Relaxed structures: Cmcm BaPdS2(010) on P-3m1 Hf2N2S(01-11)

2 cells of BaPdS2(010) on 3 of Hf2N2S(01-11), with [10-1] along [10-1-1]; the film is strained by +4.8% and −4.4% in the plane and +0.2% along its normal. The learned potential PET-MAD placed the film on the substrate, for up to three pairs of terminations. DFT then relaxed up to 6 Å on each side of the interface, with the rest of the substrate held and the rest of the film rigid, and the same atoms of each slab alone.

The interface (20 Ba, 48 Hf, 48 N, 20 Pd and 64 S atoms), relaxed in r2SCAN+rVV10:
200
Lattice="5.3562 7.1024 0 -5.3562 7.1024 0 0 0 60.48" pbc="T T F"
N -3.577 5.533 6.506
N -0.006 5.532 6.506
N 3.565 5.533 6.506
S 0.005 2.263 7.134
S -1.781 9.365 7.134
S 1.79 9.365 7.134
Hf -1.791 4.668 7.18
Hf 1.78 4.668 7.18
Hf -0.005 11.771 7.18
Hf -3.578 7.328 7.523
Hf -0.007 7.328 7.523
Hf 3.564 7.328 7.523
N -1.791 6.498 8.256
N 1.78 6.498 8.256
N -0.006 13.6 8.256
N -1.784 3.997 9.197
N 1.787 3.997 9.197
N 0.001 11.1 9.197
Hf 0 3.123 9.924
Hf -1.785 10.225 9.924
Hf 1.786 10.225 9.924
S -3.572 8.099 10.112
S -0.002 8.099 10.112
S 3.569 8.099 10.112
Hf -1.785 5.913 10.239
Hf 1.786 5.913 10.239
Hf 0.001 13.015 10.239
N -3.57 5.053 10.915
N 0.001 5.053 10.915
N 3.571 5.053 10.915
N 0 2.631 12.02
N -1.785 9.734 12.02
N 1.785 9.734 12.02
Hf -3.571 8.884 12.754
Hf 0 8.884 12.754
Hf 3.571 8.884 12.754
S -1.785 6.732 12.858
S 1.785 6.732 12.858
S 0 13.835 12.858
Hf 0 4.58 12.962
Hf -1.785 11.683 12.962
Hf 1.785 11.683 12.962
N -1.785 3.731 13.696
N 1.785 3.731 13.696
N 0 10.833 13.696
N -3.571 8.387 14.803
N 0 8.387 14.803
N 3.571 8.387 14.803
Hf 0 0.436 15.538
Hf -1.785 7.538 15.538
Hf 1.785 7.538 15.538
S -3.571 5.386 15.642
S 0 5.386 15.642
S 3.571 5.386 15.642
Hf -1.785 3.234 15.746
Hf 1.785 3.234 15.746
Hf 0 10.336 15.746
N 0 2.384 16.48
N -1.785 9.487 16.48
N 1.785 9.487 16.48
N -1.785 7.041 17.587
N 1.785 7.041 17.587
N 0 14.143 17.587
Hf -3.571 6.191 18.322
Hf 0 6.191 18.322
Hf 3.571 6.191 18.322
S -1.785 4.039 18.426
S 1.785 4.039 18.426
S 0 11.142 18.426
Hf 0 1.887 18.53
Hf -1.785 8.99 18.53
Hf 1.785 8.99 18.53
N -3.571 8.14 19.264
N 0 8.14 19.264
N 3.571 8.14 19.264
N -3.571 5.694 20.371
N 0 5.694 20.371
N 3.571 5.694 20.371
Hf -1.785 4.845 21.105
Hf 1.785 4.845 21.105
Hf 0 11.947 21.105
S 0 2.693 21.21
S -1.785 9.795 21.21
S 1.785 9.795 21.21
Hf -3.571 7.643 21.314
Hf 0 7.643 21.314
Hf 3.571 7.643 21.314
N -1.785 6.794 22.048
N 1.785 6.794 22.048
N 0 13.896 22.048
N -1.749 4.354 23.148
N -0.037 11.457 23.148
N 1.785 4.376 23.163
Hf 1.786 10.608 23.791
Hf 0.007 3.516 23.878
Hf -1.793 10.62 23.879
S -0.001 8.417 23.965
S 3.571 8.415 23.966
S -3.571 8.476 23.955
Hf -1.759 6.299 24.129
Hf -0.027 13.402 24.13
Hf 1.786 6.288 24.15
N -3.571 5.444 24.751
N 0.015 5.432 24.928
N 3.555 5.432 24.931
N 1.787 10.035 25.765
N -0.033 2.939 25.885
N -1.755 10.042 25.886
Hf -3.571 9.193 26.492
Hf 0.024 9.187 26.575
Hf 3.547 9.187 26.583
Hf -3.571 4.824 26.749
S -5.31 7.11 26.821
S -1.83 7.11 26.821
Hf -0.066 4.798 26.976
Hf -1.721 11.899 26.983
S 1.782 7.226 27.064
N -1.889 3.902 27.573
N 1.783 3.915 27.563
N 0.104 11.001 27.572
Ba 1.77 10.418 29.908
S -0.928 1.551 30.119
Ba 1.766 3.439 30.128
S -0.732 5.427 30.08
S -0.895 8.655 30.142
S -1.091 12.528 30.056
Pd -4.944 6.959 31.099
Pd -2.237 6.961 31.115
Pd 0.44 7.039 31.308
Pd 3.094 7.038 31.288
S -3.595 5.327 32.237
S -3.598 8.483 32.355
S 1.774 5.396 32.451
S 1.774 8.677 32.457
Ba -0.944 3.444 32.907
Ba -0.877 10.546 32.907
Ba -3.585 6.979 35.043
Ba 1.771 6.979 35.043
S -0.909 1.782 35.579
S -0.908 5.072 35.578
S -0.909 8.885 35.579
S -0.908 12.175 35.578
Pd -2.244 3.428 36.647
Pd 0.433 3.427 36.636
Pd -2.244 10.53 36.647
Pd 0.433 10.529 36.636
S -3.586 5.073 37.703
S 1.77 5.072 37.703
S -3.587 8.885 37.703
S 1.77 8.885 37.703
Ba -0.908 6.979 38.239
Ba 4.448 6.979 38.239
Ba 1.771 3.428 40.386
Ba 1.771 10.531 40.386
S -0.908 1.521 40.921
S -0.909 5.334 40.922
S -0.908 8.624 40.921
S -0.909 12.436 40.922
Pd -4.923 6.978 41.978
Pd -2.244 6.979 41.99
Pd 0.433 6.978 41.978
Pd 3.112 6.979 41.99
S -3.587 5.334 43.046
S 1.77 5.334 43.046
S -3.586 8.624 43.045
S 1.77 8.624 43.045
Ba -0.908 3.427 43.582
Ba -0.908 10.53 43.582
Ba -3.585 6.979 45.728
Ba 1.771 6.979 45.728
S -0.909 1.782 46.264
S -0.908 5.072 46.263
S -0.909 8.885 46.264
S -0.908 12.175 46.263
Pd -2.244 3.428 47.333
Pd 0.433 3.427 47.321
Pd -2.244 10.53 47.333
Pd 0.433 10.529 47.321
S -3.586 5.073 48.388
S 1.77 5.072 48.388
S -3.587 8.885 48.388
S 1.77 8.885 48.388
Ba -0.908 6.979 48.924
Ba 4.448 6.979 48.924
Ba 1.772 3.429 51.056
Ba 1.772 10.531 51.056
S -0.91 1.529 51.61
S -0.911 5.336 51.611
S -0.91 8.631 51.61
S -0.911 12.439 51.611
Pd -4.924 6.985 52.716
Pd -2.251 6.985 52.722
Pd 0.432 6.985 52.716
Pd 3.105 6.985 52.722
S -3.591 5.331 53.797
S 1.766 5.331 53.797
S -3.589 8.641 53.797
S 1.767 8.64 53.797
Ba -0.914 3.433 54.061
Ba -0.914 10.536 54.061

The strained slab of Cmcm BaPdS2(010) alone (20 Ba, 20 Pd and 40 S atoms), relaxed in r2SCAN+rVV10:
80
Lattice="5.3562 7.1024 0 -5.3562 7.1024 0 0 0 38.4" pbc="T T F"
Ba 1.757 3.443 7.123
Ba 1.756 10.55 7.124
S -0.916 1.549 7.421
S -0.917 5.349 7.425
S -0.917 8.651 7.423
S -0.916 12.451 7.423
Pd -4.935 6.999 8.489
Pd -2.253 6.999 8.492
Pd 0.421 6.999 8.489
Pd 3.104 6.999 8.488
S -3.595 5.35 9.573
S 1.763 5.349 9.572
S -3.595 8.648 9.575
S 1.763 8.647 9.573
Ba -0.915 3.445 10.133
Ba -0.918 10.548 10.133
Ba -3.592 6.996 12.26
Ba 1.764 6.996 12.26
S -0.916 1.799 12.796
S -0.915 5.089 12.795
S -0.916 8.901 12.796
S -0.915 12.191 12.795
Pd -2.251 3.444 13.864
Pd 0.427 3.443 13.853
Pd -2.251 10.546 13.864
Pd 0.427 10.545 13.853
S -3.593 5.089 14.92
S 1.763 5.089 14.92
S -3.593 8.901 14.92
S 1.763 8.901 14.92
Ba -0.915 6.995 15.456
Ba 4.442 6.995 15.456
Ba 1.764 3.445 17.603
Ba 1.764 10.547 17.603
S -0.915 1.538 18.138
S -0.916 5.35 18.139
S -0.915 8.64 18.138
S -0.916 12.452 18.139
Pd -4.93 6.994 19.195
Pd -2.251 6.995 19.207
Pd 0.427 6.994 19.195
Pd 3.106 6.995 19.207
S -3.593 5.35 20.263
S 1.763 5.35 20.263
S -3.593 8.64 20.262
S 1.763 8.64 20.262
Ba -0.914 3.444 20.799
Ba -0.914 10.546 20.799
Ba -3.592 6.996 22.945
Ba 1.764 6.996 22.945
S -0.916 1.799 23.482
S -0.915 5.089 23.48
S -0.916 8.901 23.482
S -0.915 12.191 23.48
Pd -2.251 3.444 24.55
Pd 0.427 3.443 24.538
Pd -2.251 10.546 24.55
Pd 0.427 10.545 24.538
S -3.593 5.089 25.605
S 1.763 5.089 25.605
S -3.593 8.901 25.606
S 1.763 8.901 25.606
Ba -0.915 6.995 26.142
Ba 4.442 6.995 26.142
Ba 1.765 3.445 28.273
Ba 1.765 10.548 28.273
S -0.917 1.545 28.827
S -0.918 5.352 28.828
S -0.917 8.648 28.827
S -0.918 12.455 28.828
Pd -4.931 7.001 29.934
Pd -2.258 7.002 29.939
Pd 0.425 7.001 29.934
Pd 3.098 7.002 29.939
S -3.597 5.348 31.014
S 1.759 5.348 31.014
S -3.596 8.657 31.014
S 1.76 8.657 31.014
Ba -0.921 3.45 31.278
Ba -0.921 10.552 31.278
